Relaxed crystal structures

HfSiF8 (R-3m), relaxed in r2SCAN+rVV10:
{"group": "R-3m", "cell": {"a": 5.953, "c": 10.34}, "sites": [["Hf", "3a", 0, 0, 0], ["Si", "3b", 0, 0, 0.5], ["F", "6c", 0, 0, 0.188], ["F", "18h", 0.1321, 0.8679, 0.5971]]}

HfSiF8 (P-421m), relaxed in r2SCAN+rVV10:
{"group": "P-42_1m", "cell": {"a": 5.803, "c": 11.738}, "sites": [["Hf", "2a", 0, 0, 0], ["Si", "2c", 0, 0.5, 0.397], ["F", "4d", 0, 0, 0.1626], ["F", "4e", 0.2252, 0.7252, -0.0002], ["F", "4e", 0.1539, 0.6539, 0.3192], ["F", "4e", 0.6558, 0.1558, 0.5265]]}

HfSiF8 (P-4), relaxed in r2SCAN+rVV10:
{"group": "P-4", "cell": {"a": 4.92, "c": 12.343}, "sites": [["Hf", "2g", 0, 0.5, -0.0004], ["Si", "2g", 0, 0.5, 0.3809], ["F", "4h", 0.1841, 0.8161, 0.0874], ["F", "4h", 0.6847, 0.6839, 0.0892], ["F", "4h", 0.1847, 0.6819, 0.3082], ["F", "4h", 0.8155, 0.6863, 0.4522]]}

HfF4 (P21/c), relaxed in r2SCAN+rVV10:
{"group": "P2_1/c", "cell": {"a": 5.527, "b": 5.547, "c": 7.9, "beta": 106.48}, "sites": [["Hf", "4e", 0.2118, 0.1696, 0.1704], ["F", "4e", 0.002, 0.463, 0.2067], ["F", "4e", 0.4775, 0.4634, 0.2317], ["F", "4e", 0.318, 0.246, 0.4519], ["F", "4e", 0.1424, 0.8408, 0.0239]]}

HfSiF8 (P21), relaxed in r2SCAN+rVV10:
{"group": "P2_1", "cell": {"a": 24.929, "b": 5.584, "c": 7.791, "beta": 98.15}, "sites": [["Hf", "2a", 0.0627, 0.8304, 0.5593], ["Hf", "2a", 0.0626, 0.6402, 0.0592], ["Hf", "2a", 0.155, 0.1347, 0.8749], ["Hf", "2a", 0.1547, 0.3356, 0.3746], ["F", "2a", 0.0016, 0.547, 0.5125], ["F", "2a", 0.0016, 0.9235, 0.0133], ["F", "2a", 0.1155, 0.4494, 0.9265], ["F", "2a", 0.116, 0.0203, 0.4265], ["F", "2a", 0.1047, 0.5258, 0.5123], ["F", "2a", 0.1044, 0.9439, 1.0106], ["F", "2a", 0.1759, 0.2038, 0.1509], ["F", "2a", 0.1773, 0.2641, 0.6512], ["F", "2a", 0.0427, 0.7599, 0.2873], ["F", "2a", 0.0424, 0.7113, 0.7867], ["F", "2a", 0.1399, 0.8268, 0.7255], ["F", "2a", 0.14, 0.6435, 0.2262], ["F", "2a", 0.0772, 0.1406, 0.7089], ["F", "2a", 0.0767, 0.3307, 0.2095], ["F", "2a", 0.2229, -0.0263, 0.9288], ["F", "2a", 0.225, 0.4778, 0.4211], ["Si", "2a", 0.283, 0.5586, -0.0557], ["F", "2a", 0.2226, 0.4627, -0.0641], ["F", "2a", 0.3211, 0.3357, -0.046], ["F", "2a", 0.2973, 0.7048, 0.114], ["F", "2a", 0.2877, 0.6961, 0.7737], ["Si", "2a", 0.288, 0.0548, 0.4461], ["F", "2a", 0.2248, 0.0018, 0.4319], ["F", "2a", 0.3191, -0.1877, 0.458], ["F", "2a", 0.3052, 0.1995, 0.6153], ["F", "2a", 0.2981, 0.1892, 0.2789], ["Si", "2a", 0.4315, 0.6017, 0.4777], ["F", "2a", 0.3914, 0.3864, 0.4614], ["F", "2a", 0.4907, 0.5022, 0.4933], ["F", "2a", 0.4256, 0.7503, 0.6438], ["F", "2a", 0.4202, 0.7622, 0.3124], ["Si", "2a", 0.4285, 0.0877, -0.0234], ["F", "2a", 0.3823, -0.1029, -0.0424], ["F", "2a", 0.4841, -0.0465, -0.0035], ["F", "2a", 0.4262, 0.2445, 0.1413], ["F", "2a", 0.423, 0.2485, 0.8112]]}

HfSiF8 (P-1), relaxed in r2SCAN+rVV10:
{"group": "P-1", "cell": {"a": 5.564, "b": 5.54, "c": 36.062, "alpha": 97.42, "beta": 92.61, "gamma": 90.35}, "sites": [["Hf", "2i", 0.1557, 0.1965, 0.0368], ["Hf", "2i", 0.6839, 0.7241, 0.0692], ["Hf", "2i", 1.0053, 0.4849, 0.1451], ["Hf", "2i", 0.5274, 1.0085, 0.172], ["F", "2i", 0.9391, 0.4982, 0.0446], ["F", "2i", 0.89, 1.0196, 0.0612], ["F", "2i", 0.4049, 0.4981, 0.051], ["F", "2i", 0.4337, 1.0055, 0.055], ["F", "2i", 0.1576, 0.3168, 0.0969], ["F", "2i", 0.6709, 0.7413, 0.0097], ["F", "2i", 0.1313, 0.8444, 0.005], ["F", "2i", 0.7026, 0.4438, 0.1047], ["F", "2i", 0.816, 0.1633, 0.1512], ["F", "2i", 0.737, 0.7133, 0.1697], ["F", "2i", 0.3349, 0.2865, 0.1576], ["F", "2i", 0.2449, 0.7759, 0.1669], ["F", "2i", 0.5035, 0.8676, 0.1142], ["F", "2i", 0.9778, 0.7657, 0.1099], ["F", "2i", 1.0216, 0.4586, 0.1981], ["F", "2i", 0.564, 1.1107, 0.2235], ["Si", "2i", 0.2236, 0.7596, 0.26], ["F", "2i", 0.4288, 0.6386, 0.2359], ["F", "2i", 0.0806, 0.9326, 0.2361], ["F", "2i", 0.3453, 0.9176, 0.295], ["F", "2i", 0.0527, 0.5691, 0.2736], ["Si", "2i", 0.7133, 0.3001, 0.3264], ["F", "2i", 0.8497, 0.0964, 0.302], ["F", "2i", 0.5224, 0.4139, 0.3009], ["F", "2i", 0.8935, 0.5036, 0.3444], ["F", "2i", 0.5881, 0.1887, 0.3583], ["Si", "2i", 0.2404, 0.8728, 0.3943], ["F", "2i", 0.3875, 0.6924, 0.3674], ["F", "2i", 0.0985, 1.0474, 0.3707], ["F", "2i", 0.4155, 1.0219, 0.4238], ["F", "2i", 0.058, 0.7296, 0.4151], ["Si", "2i", 0.7389, 0.4357, 0.462], ["F", "2i", 0.9223, 0.2708, 0.4394], ["F", "2i", 0.5416, 0.521, 0.4345], ["F", "2i", 0.8689, 0.6661, 0.4837], ["F", "2i", 0.6215, 0.2874, 0.4907]]}

HfSiF8 (P42/m), relaxed in r2SCAN+rVV10:
{"group": "P4_2/m", "cell": {"a": 6.461, "c": 7.046}, "sites": [["Hf", "2e", 0, 0, 0.25], ["Si", "2d", 0.5, 0, 0], ["F", "4j", 0.9866, 0.1789, 0], ["F", "8k", 0.3107, 0.0261, 0.1763], ["F", "4j", 0.5334, 0.2453, 0]]}

HfSiF8 (P21), relaxed in r2SCAN+rVV10:
{"group": "P2_1", "cell": {"a": 12.341, "b": 5.842, "c": 7.624, "beta": 96.5}, "sites": [["Hf", "2a", 0.0903, 0.1347, 0.9116], ["Hf", "2a", 0.0893, 0.3536, 0.4111], ["F", "2a", 0.0155, 0.4474, 0.9535], ["F", "2a", 0.0151, 0.0413, 0.4521], ["F", "2a", 0.1304, 0.2078, 0.1848], ["F", "2a", 0.1318, 0.28, 0.685], ["F", "2a", 0.0658, 0.8453, 0.7571], ["F", "2a", 0.0653, 0.6436, 0.2581], ["F", "2a", 0.231, 0.999, 0.954], ["F", "2a", 0.2333, 0.4753, 0.4489], ["Si", "2a", 0.3542, 0.5663, 0.983], ["F", "2a", 0.2339, 0.4681, 0.9721], ["F", "2a", 0.4357, 0.3619, 0.9981], ["F", "2a", 0.3737, 0.7159, 0.1521], ["F", "2a", 0.3652, 0.6999, 0.8097], ["Si", "2a", 0.3594, 0.0667, 0.4834], ["F", "2a", 0.2327, 0.0137, 0.4682], ["F", "2a", 0.4227, 0.8361, 0.4961], ["F", "2a", 0.3895, 0.2075, 0.6554], ["F", "2a", 0.3831, 0.1962, 0.3135]]}

HfSiF8 (Pca21), relaxed in r2SCAN+rVV10:
{"group": "Pca2_1", "cell": {"a": 5.681, "b": 22.818, "c": 7.775}, "sites": [["Hf", "4a", 0.1467, 0.1661, 0], ["Hf", "4a", 0.1536, 0.9325, 0.2232], ["Si", "4a", 0.0005, 0.4349, 0.9171], ["Si", "4a", 0.001, 0.3033, 0.4087], ["F", "4a", 0.0049, 0.5088, 0.5312], ["F", "4a", 0.0053, 0.7601, 0.5273], ["F", "4a", 0.007, 0.3792, 0.0331], ["F", "4a", 0.0148, 0.6443, 0.0365], ["F", "4a", 0.0278, 0.2442, 0.5149], ["F", "4a", 0.0397, 0.1244, 0.5672], ["F", "4a", 0.0467, 0.8867, 0.6583], ["F", "4a", 0.0546, 0.9967, 0.691], ["F", "4a", 0.1494, 0.082, 0.8699], ["F", "4a", 0.1558, 0.8494, 0.3551], ["F", "4a", 0.2144, 0.954, 0.9573], ["F", "4a", 0.2245, 0.4364, 0.8008], ["F", "4a", 0.2247, 0.5669, 0.3019], ["F", "4a", 0.225, 0.6997, 0.7969], ["F", "4a", 0.2241, 0.3104, 0.2945], ["F", "4a", 0.2253, 0.189, 0.2653]]}
